Relaxed structures: amorphous SiO2/HfO2 with an oxide layer of 75% V and 25% Ra

Each slab has the added oxide between SiO2 below and HfO2 above. Learned potentials melted, quenched and relaxed it. DFT then relaxed only its middle, for up to 12 steps.

A slab (Hf24O113Ra2Si24V6), relaxed in r2SCAN:
169
Lattice="10.5 0 0 0 10.5 0 0 0 30" pbc="T T F"
O 0.493 5.216 5.191
O 2.573 7.153 5.379
O 10.473 7.84 5.634
O 10.097 2.412 5.794
Si 1.056 6.641 5.816
O 5.292 7.533 5.898
O 3.752 9.564 5.931
O 7.954 8.522 6.044
Si 0.107 3.94 6.183
Si 3.743 7.962 6.231
O 7.368 5.939 6.258
O 5.491 1.182 6.397
Si 6.806 7.455 6.514
O 10.063 10.273 6.521
Si 9.496 8.738 6.586
O 2.925 1.389 6.67
Si 4.159 0.345 6.823
O 8.011 1.134 6.931
Si 9.605 1.288 6.903
O 1.523 3.655 6.887
O 6.892 3.44 7.051
O 9.396 4.462 7.12
Si 6.64 1.864 7.328
Si 7.82 4.749 7.284
O 1.114 6.364 7.408
Si 2.595 2.684 7.56
O 3.295 7.754 7.795
O 3.906 3.559 7.879
O 6.683 7.696 8.126
O 9.544 8.254 8.147
O 5.128 5.672 8.347
O 10.08 1.79 8.397
O 4.412 10.347 8.359
Si 2.109 6.927 8.54
O 7.615 5.301 8.802
O 6.284 1.548 8.894
O 2.072 2.208 8.996
Si 4.027 4.717 9
Si 6.416 6.373 9.01
O 2.709 5.621 9.303
O 1.326 7.964 9.471
Si 5.282 0.483 9.569
Si 0.62 1.759 9.591
Si 10.206 7.822 9.574
O 9.972 6.288 10.1
O 0.499 0.333 10.326
O 6.279 9.972 10.32
O 4.506 4.106 10.411
O 6.383 6.71 10.604
O 4.287 1.126 10.698
O 0.025 2.772 10.678
O 9.675 8.741 10.79
Si 10.007 10.177 11.459
O 2.222 3.561 11.633
O 8.489 0.281 11.745
Si 9.993 6.043 11.732
Si 3.72 4.065 11.81
Si 6.969 10.125 11.789
Si 0.681 3.284 12.046
Si 7.032 7.037 12.09
O 8.547 6.479 12.235
O 0.816 6.863 12.247
Si 4.415 1.204 12.316
O 7.091 8.637 12.312
O 10.294 4.575 12.364
O 3.659 5.475 12.555
O 5.852 0.508 12.663
O 4.568 2.887 12.689
O 0.448 10.202 12.792
O 3.022 0.738 13.013
V 2.277 6.489 13.193
O 0.773 2.224 13.262
O 6.176 6.442 13.303
Si 1.444 0.752 13.584
O 2.844 7.926 13.62
O 1.801 5.706 14.604
V 4.784 3.43 14.656
O 7.552 8.116 14.942
O 3.112 3.292 14.995
O 7.935 5.179 14.973
V 6.409 6.804 15.107
O 1.419 0.434 15.16
O 5.555 2.143 15.283
O 5.376 4.817 15.291
O 5.009 7.485 15.528
O 10.203 4.061 15.744
O 9.514 1.404 16.108
Hf 1.631 4.087 16.089
V 9 5.206 16.221
O 9.88 6.71 16.306
Ra 2.302 7.953 16.306
V 0.287 0.667 16.689
Hf 8.562 8.277 16.683
O 10.303 9.499 16.695
O 7.152 6.645 16.872
O 1.516 2.287 17.103
O 2.106 5.427 17.382
Ra 7.099 2.138 17.497
O 7.615 9.839 17.454
O 8.375 4.604 17.795
O 2 9.83 18.329
O 10.465 0.95 18.677
Hf 7.068 5.883 18.828
O 8.445 7.69 18.772
O 5.796 4.357 18.855
O 5.754 0.36 19.008
O 3.029 7.48 19.043
O 5.805 7.581 19.01
Hf 1.579 2.356 19.132
O 0.4 4.121 19.104
O 0.654 7.511 19.129
Hf 6.944 9.252 19.234
O 2.968 3.836 19.425
Hf 1.88 5.659 19.414
V 1.929 8.876 19.627
O 2.959 1.247 19.895
O 8.522 2.354 20.289
O 8.499 5.74 20.367
Hf 9.661 7.566 20.444
Hf 9.647 0.737 20.522
Hf 4.671 4.167 20.49
O 8.538 9.532 20.498
Hf 4.595 0.542 20.579
Hf 9.59 4.056 20.578
Hf 4.495 7.484 20.568
O 3.27 9.237 20.736
O 3.335 5.809 20.841
O 0.587 9.331 20.884
O 0.542 2.288 21.012
O 5.469 2.35 21.031
O 0.486 5.834 21.04
O 5.854 5.863 20.999
O 5.787 9.242 21.054
O 4.612 0.575 22.671
O 9.862 0.572 22.667
O 4.612 4.079 22.673
O 9.863 4.073 22.663
O 4.611 7.575 22.674
O 9.861 7.572 22.664
O 1.891 0.571 22.87
O 7.141 0.571 22.857
O 1.893 4.07 22.867
O 7.142 4.071 22.858
O 1.892 7.573 22.869
O 7.138 7.569 22.865
Hf 6.027 2.321 23.148
Hf 0.779 5.821 23.149
Hf 0.779 2.321 23.152
Hf 6.024 5.819 23.156
Hf 0.778 9.32 23.152
Hf 6.027 9.321 23.151
Hf 8.612 0.569 24.249
Hf 8.615 4.069 24.248
Hf 8.615 7.568 24.25
Hf 3.366 0.571 24.258
Hf 3.364 4.071 24.259
Hf 3.364 7.571 24.26
O 4.662 2.324 24.625
O 9.91 2.324 24.623
O 4.661 5.822 24.635
O 9.91 5.819 24.62
O 4.663 9.324 24.629
O 9.911 9.317 24.623
O 2.219 2.321 24.684
O 7.468 2.319 24.672
O 2.218 5.822 24.679
O 7.469 5.817 24.678
O 2.22 9.322 24.683
O 7.47 9.322 24.672

A slab (Hf24O113Ra2Si24V6), relaxed in r2SCAN:
169
Lattice="10.5 0 0 0 10.5 0 0 0 30" pbc="T T F"
O 1.396 0.926 5.332
O 4.021 1.155 5.373
O 2.792 8.955 5.379
O 6.609 2.054 5.527
O 0.823 3.657 5.637
Si 2.76 0.124 5.792
O 9.337 1.757 5.779
O 4.261 6.503 5.829
O 4.731 3.863 5.902
Si 0.438 2.083 6.022
Si 5.057 2.26 6.06
O 1.676 6.366 6.226
Si 2.963 7.455 6.209
O 9.622 5.495 6.438
Si 7.914 2.068 6.532
Si 0.707 5.04 6.576
Si 5.08 5.308 6.627
O 6.716 5.609 6.64
O 8.079 3.522 7.236
Si 8.201 5.135 7.209
O 2.84 0.066 7.411
O 0.707 1.94 7.604
O 7.493 1.018 7.723
O 5.08 1.998 7.673
O 3.342 8.028 7.686
O 5.368 9.921 7.986
O 1.086 4.467 8.088
O 4.499 5.243 8.156
Si 3.788 9.513 8.18
Si 6.01 0.874 8.402
O 8.447 5.785 8.666
Si 0.792 3.009 8.807
O 8.947 8.456 9.121
O 9.871 3.115 9.57
Si 9.032 6.907 9.634
Si 5.041 5.083 9.691
O 0.753 9.631 9.697
O 1.861 2.373 9.828
O 6.133 3.881 9.848
O 3.422 9.536 9.753
O 9.098 0.591 9.914
O 6.038 1.256 9.977
O 5.752 6.512 10.026
Si 9.675 9.604 10.046
O 0.048 6.625 10.101
Si 9.355 2.021 10.648
Si 2.078 9.466 10.634
O 3.857 4.723 10.717
Si 6.406 2.615 10.827
O 8.163 6.924 11.097
O 7.974 2.541 11.254
Si 1.677 1.827 11.357
O 1.93 8.02 11.369
Si 0.943 6.728 11.483
Si 6.38 6.948 11.463
O 2.135 0.285 11.6
O 9.453 9.155 11.601
O 0.071 1.865 11.733
O 1.626 5.31 11.724
O 6.226 8.556 11.689
Si 2.971 4.429 12.036
O 5.617 2.79 12.236
O 2.565 2.852 12.201
Si 9.006 7.806 12.385
O 6.117 5.948 12.611
O 10.313 6.915 12.654
O 6.1 0.496 13.071
V 6.5 9.291 13.346
O 3.491 4.851 13.492
O 7.921 7.968 13.5
Si 5.916 2.01 13.647
O 2.309 7.041 14.127
O 5.315 8.674 14.193
O 7.23 2.616 14.431
O 1.154 3.817 14.574
O 0.446 8.965 14.612
O 4.704 2.151 14.716
O 7.659 10.003 14.716
V 2.118 5.117 14.755
Ra 5.573 6.048 15.149
V 1.255 7.706 15.26
Ra 0.479 1.111 15.493
O 0.451 6.055 15.591
O 3.276 0.245 16.01
O 8.443 6.716 16.05
Si 7.445 2.63 16.08
O 3.005 5.096 16.111
V 3.938 1.675 16.287
V 7.522 9.971 16.395
O 2.59 2.643 16.527
O 9.001 2.849 16.513
O 6.879 1.163 16.577
O 2.178 8.194 16.627
O 6.402 3.699 16.747
O 6.335 8.822 16.741
O 9.162 9.595 16.81
V 9.609 6.024 16.877
O 10.42 7.135 17.924
O 4.401 1.872 18.08
O 8.649 5.091 18.116
O 0.701 1.98 18.277
O 0.768 4.57 18.358
O 4.34 7.294 18.379
Hf 2.62 8.601 18.542
O 4.235 9.803 18.489
Hf 9.578 3.215 18.632
Hf 2.399 3.324 18.575
O 4.145 4.466 18.55
O 7.705 7.501 18.596
O 0.773 9.653 18.581
O 7.592 10.066 18.626
Hf 5.839 3.263 18.698
O 7.708 2.52 18.803
Hf 9.337 8.764 18.762
Hf 5.95 8.546 18.852
O 2.294 7.068 19.826
Hf 4.198 5.959 19.914
Hf 4.21 0.633 19.994
Hf 0.777 0.66 19.95
O 2.541 1.868 19.994
Hf 0.644 5.884 19.973
Hf 7.819 6.032 19.982
Hf 7.704 0.909 20.085
O 9.585 1.832 20.19
O 5.817 1.861 20.221
O 6.138 4.596 20.226
O 5.953 7.057 20.293
O 9.562 7.153 20.265
O 9.474 4.53 20.411
O 2.392 4.571 20.399
O 2.521 9.82 20.433
O 5.909 9.817 20.488
O 9.447 9.882 20.45
O 0.721 0.465 22.089
O 4.23 0.465 22.091
O 7.72 0.465 22.092
O 0.725 5.716 22.088
O 4.229 5.713 22.09
O 7.723 5.715 22.09
O 0.725 3.185 22.278
O 4.227 3.184 22.28
O 7.729 3.185 22.282
O 0.721 8.436 22.292
O 4.224 8.435 22.289
O 7.719 8.434 22.291
Hf 2.476 4.299 22.567
Hf 5.977 4.301 22.567
Hf 9.476 4.299 22.568
Hf 2.472 9.547 22.573
Hf 9.469 9.548 22.575
Hf 5.972 9.552 22.578
Hf 0.723 1.712 23.672
Hf 4.225 1.713 23.674
Hf 7.725 1.714 23.675
Hf 0.721 6.958 23.678
Hf 4.223 6.96 23.678
Hf 7.719 6.959 23.679
O 2.473 0.413 24.045
O 9.47 0.413 24.048
O 2.472 5.66 24.044
O 5.974 5.662 24.049
O 9.473 5.662 24.047
O 5.973 0.417 24.054
O 2.474 2.855 24.091
O 5.975 2.859 24.093
O 9.477 2.857 24.098
O 2.473 8.102 24.101
O 5.97 8.106 24.107
O 9.469 8.103 24.102

A slab (Hf24O113Ra2Si24V6), relaxed in r2SCAN:
169
Lattice="10.5 0 0 0 10.5 0 0 0 30" pbc="T T F"
O 1.267 0.123 5.229
O 0.49 7.967 5.333
O 6.557 0.323 5.423
O 2.345 2.781 5.401
O 3.813 0.568 5.541
O 9.202 10.196 5.47
O 9.549 5.747 5.722
O 5.148 8.707 5.83
Si 0.176 9.542 5.801
Si 2.338 1.19 5.858
O 1.743 5.409 5.886
O 7.135 4.186 6.047
O 4.388 4.452 6.114
Si 0.481 6.482 6.119
O 7.004 6.656 6.143
Si 5.132 10.328 6.086
Si 2.765 4.144 6.256
Si 8.097 5.47 6.423
Si 7.849 10.387 6.354
Si 6.256 7.944 6.761
Si 5.749 4.013 6.937
O 7.51 8.94 7.025
O 1.971 1.234 7.442
O 0.181 9.492 7.415
O 5.652 2.505 7.491
O 7.8 0.941 7.616
O 5.297 0.058 7.712
O 0.517 6.892 7.693
O 2.685 3.723 7.826
O 8.501 5.274 7.998
O 5.387 7.601 8.092
Si 6.307 1.23 8.263
O 5.978 4.854 8.328
Si 0.326 8.301 8.483
Si 2.272 2.344 8.572
Si 7.328 5.277 9.138
O 0.897 2.438 9.434
O 9.498 8.333 9.431
O 1.635 8.411 9.486
O 3.461 1.979 9.618
O 7.145 6.779 9.74
Si 5.747 7.617 9.657
O 6.359 1.214 9.85
O 5.805 9.132 10.221
O 7.531 4.255 10.373
O 4.702 6.807 10.578
O 9.638 6.115 10.847
Si 5.904 0.075 10.924
Si 9.469 7.739 10.946
Si 0.641 2.353 11.033
Si 1.718 7.86 11.033
O 1.67 6.22 11.084
Si 3.486 1.839 11.245
O 9.745 1.557 11.348
O 4.52 0.62 11.584
O 0.547 3.87 11.563
O 1.932 1.59 11.689
Si 0.377 5.459 11.706
O 0.305 8.352 11.685
O 3.961 3.225 11.932
O 8.216 8.109 11.881
O 3.039 8.251 11.887
Si 7.308 4.032 11.956
O 7.152 10.433 11.97
Si 4.25 7.167 12.105
O 7.132 2.447 12.223
V 8.327 1.2 12.367
O 6.005 4.736 12.571
O 8.59 4.392 12.822
O 3.737 5.806 12.82
Si 4.466 4.364 12.966
O 5.51 7.774 12.955
O 0.07 5.866 13.257
V 7.265 7.93 13.358
O 8.811 1.081 13.875
Si 9.187 5.377 13.971
O 8.025 6.544 14.136
O 7.519 9.107 14.369
O 4.317 3.872 14.503
O 1.796 2.559 15.15
O 1.571 8.079 15.162
O 9.401 4.614 15.327
O 2.113 5.319 15.299
V 2.805 3.757 15.582
V 1.611 6.843 16.171
Ra 10.064 1.445 16.461
O 5.71 8.635 16.469
Ra 5.59 5.662 16.834
O 10.498 6.522 16.793
O 3.294 3.655 17.19
V 9.679 4.913 17.193
O 7.944 10.355 17.343
O 0.36 3.846 17.417
O 8.182 3.967 17.421
O 2.817 7.119 17.354
O 7.822 7.304 17.411
V 7.046 8.851 17.353
O 9.43 5.476 19.012
O 1.561 1.81 19.146
O 9.321 1.848 19.081
O 4.17 5.426 19.097
O 6.663 8.889 19.117
O 4.05 1.811 19.218
O 4.019 8.965 19.233
O 6.827 1.921 19.285
O 1.675 5.38 19.293
O 6.864 5.394 19.282
O 9.186 8.891 19.327
O 1.523 8.96 19.258
Hf 2.911 3.627 19.4
Hf 8.134 0.203 19.535
Hf 8.064 3.578 19.489
Hf 2.853 7.185 19.465
Hf 8.17 7.112 19.563
Hf 2.873 0.141 19.657
Hf 0.237 1.911 20.686
Hf 5.429 1.898 20.744
Hf 0.302 5.375 20.731
Hf 5.445 5.398 20.738
Hf 0.183 8.89 20.746
O 9.587 3.671 20.847
Hf 5.379 8.899 20.777
O 4.305 3.663 20.898
O 9.595 0.201 20.974
O 4.312 7.137 20.959
O 9.605 7.052 20.981
O 4.299 0.147 21.112
O 6.84 0.085 21.146
O 1.626 3.588 21.134
O 1.599 0.172 21.224
O 6.829 3.652 21.192
O 1.607 7.166 21.17
O 6.858 7.219 21.157
O 0.459 1.897 22.86
O 5.705 1.903 22.866
O 0.45 5.401 22.864
O 5.702 5.397 22.851
O 0.452 8.891 22.866
O 5.705 8.892 22.859
O 2.983 1.895 23.059
O 8.232 1.899 23.054
O 2.976 5.397 23.052
O 8.229 5.399 23.063
O 2.98 8.895 23.054
O 8.231 8.9 23.067
Hf 1.868 0.145 23.345
Hf 7.119 0.149 23.35
Hf 1.866 3.646 23.343
Hf 7.115 3.65 23.344
Hf 1.862 7.146 23.348
Hf 7.117 7.148 23.344
Hf 4.451 1.896 24.448
Hf 9.702 1.899 24.443
Hf 4.453 5.396 24.436
Hf 4.451 8.893 24.441
Hf 9.7 5.398 24.451
Hf 9.703 8.898 24.453
O 0.496 0.148 24.816
O 5.744 0.146 24.817
O 0.495 3.65 24.816
O 5.745 3.653 24.816
O 0.494 7.149 24.826
O 5.744 7.143 24.812
O 3.305 0.144 24.872
O 8.556 0.155 24.878
O 3.304 3.648 24.869
O 8.554 3.647 24.873
O 3.304 7.146 24.868
O 8.553 7.149 24.878

A slab (Hf24O113Ra2Si24V6), relaxed in r2SCAN:
169
Lattice="10.5 0 0 0 10.5 0 0 0 30" pbc="T T F"
O 7.506 3.908 5.119
O 5.923 6.235 5.309
O 10.264 2.8 5.397
Si 8.931 3.667 5.905
Si 6.281 4.722 5.88
O 3.517 6.931 5.938
O 1.143 0.468 6.027
O 2.437 2.69 6.033
O 4.933 3.802 5.952
O 5.306 8.948 5.951
O 4.754 1.205 6.245
O 9.44 5.187 6.215
Si 5.055 7.336 6.175
Si 0.943 2.064 6.312
O 1.452 8.335 6.433
Si 3.985 2.627 6.582
O 1.377 5.684 6.758
Si 2.263 7.018 6.941
Si 4.836 10.209 6.909
Si 1.723 9.815 7.012
O 8.547 2.899 7.288
O 3.308 9.922 7.337
O 6.855 5.044 7.37
Si 10.419 5.594 7.436
O 5.298 7.05 7.762
O 0.447 2.175 7.882
O 3.798 2.827 8.186
O 10.167 6.987 8.213
O 5.816 10.239 8.215
Si 6.586 6.3 8.354
O 7.691 7.498 8.419
O 1.031 9.946 8.433
Si 9.658 3 8.467
O 2.628 7.058 8.521
O 10.247 4.505 8.619
Si 9.07 7.505 9.261
Si 5.862 0.263 9.749
O 9.499 8.979 9.747
O 9.084 2.434 9.832
Si 3.994 2.729 9.762
O 5.197 1.703 9.926
O 6.422 5.844 9.895
Si 0.563 9.387 9.879
Si 2.564 7.075 10.114
O 7.39 0.473 10.21
O 2.623 2.177 10.443
O 1.318 8.048 10.396
O 4.386 4.117 10.512
O 8.889 6.454 10.49
O 4.003 7.553 10.717
O 2.331 5.65 10.842
O 5.12 9.829 10.815
Si 8.1 1.731 10.901
Si 7.385 6.333 11.113
O 0.785 10.415 11.113
O 7.121 2.86 11.531
Si 3.486 4.836 11.658
O 7.083 7.843 11.651
Si 4.317 8.788 11.712
Si 2.071 2.411 11.955
O 0.522 2.802 12.03
O 8.98 1.226 12.163
O 2.874 9.239 12.211
O 7.211 5.343 12.349
Si 1.629 10.186 12.5
O 2.857 3.658 12.569
Si 7.364 3.813 12.836
O 4.16 5.727 12.836
O 2.281 1.121 12.889
Si 9.848 2.328 13.02
O 5.082 8.569 13.145
O 8.956 3.666 13.311
V 7.445 8.448 13.314
O 9.061 8.386 13.697
O 0.787 9.605 13.739
O 7.243 10.057 13.773
O 6.647 3.44 14.197
O 2.051 6.973 14.271
O 10.095 1.577 14.414
V 3.348 5.912 14.448
O 6.764 7.495 14.598
Hf 9.187 10.297 14.781
V 4.879 8.538 14.953
O 3.476 9.425 15.105
O 2.909 4.655 15.325
O 4.402 6.978 15.482
Hf 1.562 8.632 15.463
Hf 8.077 3.393 15.743
O 7.89 1.189 15.855
O 10.136 3.97 15.853
O 8.118 5.593 16.025
O 0.189 9.995 16.117
O 0.259 7.283 16.302
O 5.84 9.125 16.314
O 8.381 9.176 16.437
Hf 7.314 7.348 16.606
O 5.37 1.176 16.737
O 6.079 3.946 16.689
V 6.665 0.28 16.859
Hf 9.929 5.572 16.892
Ra 1.45 2.115 17.462
O 1.909 8.823 17.49
O 8.488 3.153 17.635
O 5.934 6.578 17.79
Hf 10.095 8.777 17.76
V 5.662 4.81 18.038
O 8.719 7.223 18.077
O 7.005 0.141 18.54
O 3.987 4.678 18.588
O 10.354 5.045 18.772
O 0.04 10.378 18.815
O 3.349 0.219 19.201
O 6.816 4.427 19.183
Hf 8.811 3.601 19.507
Hf 2.257 9.02 19.47
O 0.035 2.486 19.625
O 0.461 7.827 19.559
O 3.444 7.492 19.896
O 5.151 1.987 20.436
O 2.619 2.431 20.373
Hf 3.473 5.574 20.355
Ra 6.63 7.423 20.418
Hf 0.019 6.119 20.508
Hf 6.766 0.714 20.55
Hf 10.169 0.794 20.56
V 3.629 1.217 20.637
O 8.286 2.057 20.606
O 8.826 5.133 20.933
O 1.604 5.085 20.98
O 8.535 10.038 21
O 1.523 10.185 21.031
O 5.138 5.147 21.099
O 5.296 9.95 21.08
O 3.392 0.919 22.681
O 6.893 0.923 22.681
O 10.393 0.918 22.682
O 3.391 6.166 22.665
O 6.889 6.17 22.664
O 10.395 6.167 22.668
O 3.392 3.637 22.865
O 6.894 3.641 22.868
O 10.396 3.637 22.863
O 3.391 8.892 22.872
O 6.893 8.895 22.875
O 10.391 8.891 22.872
Hf 1.644 4.753 23.147
Hf 5.142 4.753 23.146
Hf 8.646 4.753 23.144
Hf 1.642 10.005 23.163
Hf 5.142 10.005 23.163
Hf 8.643 10.007 23.165
Hf 3.393 2.168 24.263
Hf 6.894 2.171 24.262
Hf 10.395 2.171 24.262
Hf 3.391 7.412 24.254
Hf 6.891 7.413 24.254
Hf 10.392 7.415 24.255
O 1.646 0.872 24.639
O 5.144 0.871 24.638
O 8.643 0.873 24.64
O 1.645 6.117 24.623
O 5.141 6.116 24.622
O 8.64 6.118 24.618
O 1.642 3.315 24.681
O 5.142 3.314 24.679
O 8.646 3.316 24.677
O 1.64 8.559 24.685
O 5.14 8.557 24.683
O 8.643 8.559 24.687

A slab (Hf24O113Ra2Si24V6), relaxed in r2SCAN:
169
Lattice="10.5 0 0 0 10.5 0 0 0 30" pbc="T T F"
O 0.204 5.249 5.206
O 2.096 7.242 5.34
O 9.776 2.42 5.461
O 7.37 8.236 5.545
O 7.091 1.838 5.607
O 10 7.893 5.562
O 4.869 7.239 5.676
O 8.949 10.359 5.67
Si 0.604 6.722 5.827
Si 10.411 3.842 6.043
Si 8.625 1.405 6.093
Si 8.78 8.806 6.143
O 4.255 3.054 6.211
Si 3.409 7.758 6.184
O 3.461 9.398 6.209
Si 6.324 7.329 6.397
Si 5.748 2.313 6.494
O 1.421 3.504 6.626
O 7.015 5.874 6.586
O 5.224 0.851 7.015
O 9.135 4.276 6.956
Si 2.862 2.906 7.133
Si 3.783 0.12 7.24
O 2.651 1.291 7.202
O 6.499 3.457 7.366
Si 7.624 4.631 7.41
O 0.657 6.54 7.444
O 8.755 1.414 7.736
O 3.221 7.095 7.662
O 8.639 8.682 7.792
O 6.136 8.044 7.861
Si 1.826 6.92 8.486
O 3.176 3.6 8.591
O 3.758 9.966 8.701
Si 7.291 8.768 8.751
O 7.843 4.937 8.974
O 7.026 10.352 8.999
Si 8.214 0.97 9.205
O 1.698 8.338 9.304
O 2.018 5.758 9.583
Si 2.565 9.656 9.762
O 7.699 2.35 9.877
Si 2.692 4.323 9.909
O 1.47 0.342 9.998
O 9.361 0.277 10.146
Si 8.051 3.899 10.221
O 7.086 8.109 10.231
O 1.613 3.425 10.656
O 9.584 4.042 10.691
O 4.025 4.359 10.813
Si 0.218 0.449 11.041
O 4.858 6.735 11.137
O 3.448 9.56 11.097
O 7.12 4.327 11.454
Si 6.159 7.663 11.491
Si 0.291 3.433 11.556
O 0.06 1.858 11.836
Si 4.236 5.468 11.95
O 0.529 9.838 12.204
O 7.136 6.771 12.426
O 5.505 8.818 12.424
Si 4.175 9.762 12.512
O 2.814 5.652 12.675
Si 6.888 5.204 12.771
O 0.52 4.335 12.882
O 4.856 0.672 12.973
O 5.292 5.039 13.122
O 7.31 1.95 13.249
O 2.932 9.471 13.527
Si 1.323 9.736 13.639
Si 1.778 4.948 13.726
O 9.624 6.534 13.816
V 6.299 1.005 14.012
O 7.709 4.822 14.096
O 1.052 0.746 14.328
O 2.396 3.603 14.449
O 7.2 9.993 14.418
O 0.69 8.64 14.61
O 1.561 6.101 14.806
V 8.823 5.915 15
V 1.974 2.011 15.18
O 3.395 1.214 15.424
O 7.602 7.226 15.382
O 5.961 1.701 15.562
O 5.153 8.381 15.561
V 6.735 8.716 15.568
O 9.78 4.49 15.812
V 1.146 7.405 16.049
O 10.091 7.058 16.474
O 1.227 2.171 16.649
Ra 4.814 5.625 16.577
Ra 9.81 10.447 16.668
O 7.444 4.902 16.789
O 1.598 8.841 16.956
Hf 4.606 1.473 17.108
V 8.769 4.019 17.143
O 7.178 9.394 17.088
O 2.258 6.388 17.211
O 8.375 2.359 17.488
O 3.784 3.077 17.654
O 3.091 0.558 17.998
O 6.324 6.963 18.47
O 5.754 0.81 18.732
O 9.201 4.711 18.694
O 4.536 8.845 18.695
Hf 2.642 9.201 18.778
O 0.691 0.61 18.93
Hf 2.103 2.117 18.998
O 1.143 3.927 18.973
Hf 6.626 8.859 19.042
O 6.475 3.885 19.116
Hf 2.038 5.73 19.073
Hf 7.373 1.957 19.335
O 8.36 0.147 19.43
O 1.328 7.63 19.397
O 3.817 5.261 19.573
Hf 7.47 5.772 19.551
O 8.411 7.783 19.627
O 3.658 2.32 20.289
Hf 10.034 0.607 20.543
O 8.894 2.469 20.52
Hf 4.991 3.968 20.541
O 2.926 10.102 20.515
Hf 4.681 0.443 20.628
Hf 10.193 4.031 20.569
Hf 10.138 7.434 20.612
O 6.111 9.491 20.914
O 6.13 2.144 21.029
O 0.906 2.25 20.962
O 0.986 5.691 20.957
O 8.97 5.657 20.953
O 6.195 5.57 21.053
O 0.206 9.292 21.06
O 4.918 0.505 22.69
O 10.17 0.506 22.689
O 4.918 4.006 22.692
O 10.169 4.005 22.687
O 4.919 7.504 22.688
O 10.168 7.511 22.688
O 2.197 0.51 22.884
O 7.447 0.503 22.889
O 2.197 4.009 22.886
O 7.445 4.002 22.886
O 2.196 7.511 22.881
O 7.446 7.507 22.887
Hf 1.083 2.259 23.172
Hf 6.332 2.252 23.175
Hf 1.083 5.76 23.169
Hf 6.332 5.754 23.174
Hf 1.08 9.26 23.17
Hf 6.332 9.255 23.175
Hf 3.666 0.506 24.275
Hf 8.92 0.504 24.277
Hf 3.669 4.007 24.277
Hf 8.919 4.004 24.273
Hf 3.666 7.508 24.272
Hf 8.919 7.507 24.275
O 4.963 2.255 24.649
O 10.214 2.258 24.645
O 4.965 5.759 24.648
O 10.215 5.759 24.642
O 4.957 9.255 24.643
O 10.21 9.26 24.645
O 2.521 2.259 24.701
O 7.772 2.256 24.702
O 2.523 5.76 24.696
O 7.774 5.754 24.697
O 2.516 9.259 24.7
O 7.768 9.256 24.708
